Relaxed structures from a DFT study of these cases:
- tetrakis(ethylmethylamido)hafnium adsorbed on Ru(0001), with a quarter layer of O in hcp hollows (2×2)
- the reaction Hf(NEtMe)4 → Hf(NEtMe)3* + NEtMe* (Hf(NEtMe)4 = tetrakis(ethylmethylamido)hafnium) on Ru(0001), with a quarter layer of O in hcp hollows (2×2)
- the reaction Hf(NEtMe)4 → C12H31HfN4* + H* (by C-H scission, on the surface's metal atoms; Hf(NEtMe)4 = tetrakis(ethylmethylamido)hafnium) on Ru(0001), with a quarter layer of O in hcp hollows (2×2)

They can include metastable forms and reference structures, such as a clean host or a free molecule. Learned potentials proposed many of the starting structures, and made any amorphous part.

A slab (C12H32HfN4O4Ru64), relaxed in r2SCAN+rVV10 with the first 32 atoms held:
117
Lattice="10.788 0 0 -5.394 9.3427 0 0 0 30" pbc="T T F"
Ru 0 1.557 6
Ru 2.697 1.557 6
Ru 5.394 1.557 6
Ru 8.091 1.557 6
Ru -1.348 3.893 6
Ru 1.349 3.893 6
Ru 4.046 3.893 6
Ru 6.743 3.893 6
Ru -2.697 6.229 6
Ru 0 6.229 6
Ru 2.697 6.229 6
Ru 5.394 6.229 6
Ru -4.045 8.564 6
Ru -1.348 8.564 6
Ru 1.349 8.564 6
Ru 4.046 8.564 6
Ru 1.349 0.779 8.126
Ru 4.045 0.779 8.126
Ru 6.743 0.779 8.126
Ru 9.44 0.779 8.126
Ru 0 3.114 8.126
Ru 2.697 3.114 8.126
Ru 5.394 3.114 8.126
Ru 8.091 3.114 8.126
Ru -1.348 5.45 8.126
Ru 1.349 5.45 8.126
Ru 4.046 5.45 8.126
Ru 6.743 5.45 8.126
Ru -2.697 7.786 8.126
Ru 0 7.786 8.126
Ru 2.697 7.786 8.126
Ru 5.394 7.786 8.126
Ru -0.004 1.56 10.214
Ru 5.39 1.561 10.213
Ru -2.702 6.226 10.203
Ru 2.692 6.237 10.223
Ru 2.693 1.535 10.273
Ru 8.089 1.529 10.275
Ru -1.331 3.898 10.257
Ru 1.324 3.907 10.268
Ru 4.064 3.909 10.273
Ru 6.72 3.899 10.259
Ru -0.002 6.229 10.269
Ru 5.39 6.228 10.273
Ru -4.048 8.58 10.273
Ru -1.353 8.58 10.269
Ru 1.348 8.567 10.297
Ru 4.042 8.566 10.302
Ru 2.692 3.12 12.278
Ru 8.088 3.118 12.267
Ru -0.009 3.225 12.345
Ru 5.397 3.228 12.348
Ru -1.295 5.399 12.329
Ru 1.261 5.399 12.339
Ru 4.12 5.4 12.348
Ru 6.684 5.401 12.333
Ru -2.7 7.862 12.293
Ru 6.825 0.745 12.358
Ru 9.357 0.745 12.363
Ru 1.428 0.751 12.362
Ru 3.969 0.757 12.352
Ru -0.058 7.771 12.437
Ru 5.448 7.761 12.445
Ru 2.692 7.887 12.367
O 0.003 1.606 13.476
O 5.399 1.612 13.473
O 2.672 6.237 13.458
O -2.694 6.247 13.596
H -0.444 5.489 14.703
H 4.268 6.061 14.725
N -0.371 7.617 14.699
N 5.76 7.572 14.733
H 5.908 5.478 14.905
H 5.59 0.271 15.031
H 3.786 1.23 14.986
H 1.166 6.168 15.015
H 1.528 8.479 15.022
H -0.052 0.275 15.065
H 3.91 8.572 15.091
H 1.498 2.352 15.153
H 7.808 4.597 15.208
C 0.094 6.306 15.191
C 5.223 6.27 15.217
Hf -2.724 7.677 15.19
H 2.912 3.402 15.365
C 0.491 8.626 15.367
C 4.973 8.644 15.366
C 2.348 2.57 15.805
C 3.263 1.354 15.935
N 2.603 0.095 16.255
H -0.764 3.995 16.273
C 7.96 4.731 16.282
H -0.089 6.204 16.263
H 8.78 2.757 16.399
N -2.608 6.156 16.549
H 5.028 8.587 16.456
H 4.039 1.568 16.69
C -1.729 3.763 16.724
C 4.948 6.144 16.715
H 1.961 2.915 16.767
H 7.025 4.417 16.773
H 4.725 5.096 16.93
C 0.496 8.613 16.895
H 4.079 6.729 17.02
H 6.462 0.136 17.241
H 5.807 6.439 17.32
H 0.965 7.722 17.312
H -0.516 8.698 17.295
C 1.876 0.188 17.509
H 1.067 0.926 17.464
H -1.607 3.737 17.808
H -3.976 8.575 17.775
C -2.293 6.386 17.948
H -1.337 5.929 18.233
H -2.209 7.45 18.164
H 2.545 0.478 18.336
H -3.065 5.964 18.612

A slab (O4Ru64), relaxed in r2SCAN+rVV10 with the first 32 atoms held:
68
Lattice="10.788 0 0 -5.394 9.3427 0 0 0 30" pbc="T T F"
Ru 0 1.557 6
Ru 2.697 1.557 6
Ru 5.394 1.557 6
Ru 8.091 1.557 6
Ru -1.348 3.893 6
Ru 1.349 3.893 6
Ru 4.046 3.893 6
Ru 6.743 3.893 6
Ru -2.697 6.229 6
Ru 0 6.229 6
Ru 2.697 6.229 6
Ru 5.394 6.229 6
Ru -4.045 8.564 6
Ru -1.348 8.564 6
Ru 1.349 8.564 6
Ru 4.046 8.564 6
Ru 1.349 0.779 8.126
Ru 4.045 0.779 8.126
Ru 6.743 0.779 8.126
Ru 9.44 0.779 8.126
Ru 0 3.114 8.126
Ru 2.697 3.114 8.126
Ru 5.394 3.114 8.126
Ru 8.091 3.114 8.126
Ru -1.348 5.45 8.126
Ru 1.349 5.45 8.126
Ru 4.046 5.45 8.126
Ru 6.743 5.45 8.126
Ru -2.697 7.786 8.126
Ru 0 7.786 8.126
Ru 2.697 7.786 8.126
Ru 5.394 7.786 8.126
Ru -0.005 1.56 10.218
Ru 5.389 1.56 10.218
Ru -2.702 6.231 10.219
Ru 2.692 6.231 10.218
Ru 2.693 1.528 10.279
Ru 8.087 1.529 10.278
Ru -1.326 3.91 10.278
Ru 1.321 3.909 10.278
Ru 4.068 3.91 10.278
Ru 6.715 3.908 10.278
Ru -0.003 6.2 10.278
Ru 5.39 6.2 10.278
Ru -4.023 8.582 10.278
Ru -1.376 8.58 10.278
Ru 1.371 8.582 10.278
Ru 4.018 8.58 10.278
Ru 2.694 3.116 12.275
Ru 8.088 3.116 12.275
Ru -0.003 7.787 12.275
Ru 5.391 7.787 12.275
Ru 1.424 0.735 12.372
Ru 3.962 0.734 12.372
Ru 6.818 0.735 12.372
Ru 9.356 0.734 12.372
Ru -0.003 3.208 12.372
Ru 5.391 3.208 12.372
Ru -1.273 5.406 12.372
Ru 1.266 5.405 12.372
Ru 4.121 5.406 12.372
Ru 6.66 5.406 12.372
Ru -2.7 7.879 12.372
Ru 2.694 7.88 12.372
O -0.004 1.559 13.499
O 5.389 1.56 13.499
O -2.701 6.231 13.499
O 2.693 6.231 13.499
